Relaxed structures from a DFT study of these cases:
- the sublimation Mo2O2Cl8(s) → Mo2O2Cl8(g); molecular crystal, 1 formula unit per primitive cell
- the sublimation 1/2 Mo2O2Cl8(s) → MoCl4O(g); molecular crystal, 1 formula unit per primitive cell
- gaseous Mo2O2Cl8 in the saturated vapor over solid Mo2O2Cl8; molecular crystal, 1 formula unit per primitive cell
- gaseous MoCl4O in the saturated vapor over solid Mo2O2Cl8; molecular crystal, 1 formula unit per primitive cell
- gaseous MoCl4O, the monomer of Mo2O2Cl8; 1 formula unit per primitive cell

They can include metastable forms, forms that only their symmetry keeps from distorting, and reference structures, such as a clean host or a free molecule. Many lattices were held, and may come from another functional.

The crystal (Mo2O2Cl8), relaxed in rev-vdW-DF2 with the lattice free:
{"group": "P-1", "cell": {"a": 6.151, "b": 6.736, "c": 7.364, "alpha": 103.36, "beta": 93.98, "gamma": 105.82}, "sites": [["Cl", "2i", 0.1815, 0.1301, 0.8741], ["Cl", "2i", 0.1817, 0.6558, 0.8719], ["Cl", "2i", 0.349, 0.046, 0.2953], ["Cl", "2i", 0.3564, 0.5245, 0.2885], ["Mo", "2i", 0.0758, 0.2152, 0.2681], ["O", "2i", 0.0063, 0.2507, 0.4861]]}

A free molecule (8 Cl, 2 Mo and 2 O atoms), relaxed in rev-vdW-DF2:
12
pbc="F F F"
O 0.766 2.16 2.769
O -0.766 -2.16 -2.769
Cl 2.561 -0.384 2.614
Cl 2.309 1.653 0.148
Cl -0.639 -0.583 2.709
Cl -2.561 0.384 -2.614
Cl -2.309 -1.653 -0.148
Cl 0.639 0.583 -2.709
Cl 0.88 -1.426 -0.232
Cl -0.88 1.426 0.232
Mo 0.856 0.856 1.733
Mo -0.856 -0.856 -1.733
